Relaxed surfaces of Bi4Sb2Te3 (P-3m1)

Miller indices refer to the conventional cell with roughly a = 4.5 Å, c = 17.6 Å. A slab's termination, or an adsorbate's site, needn't be the most stable one. Unless it was free, the lattice is the bulk crystal's, which may come from another functional.

A (0001) slab (Bi4Sb2Te3), relaxed in r2SCAN+rVV10:
9
Lattice="4.4305 0 0 -2.2152 3.8369 0 0 0 29.3697" pbc="T T F"
Te 2.215 1.279 7.24
Bi 0 0 8.912
Sb 0 2.558 10.967
Bi 2.215 1.279 12.645
Te 0 0 14.685
Bi 0 2.558 16.725
Sb 2.215 1.279 18.403
Bi 0 0 20.458
Te 0 2.558 22.13
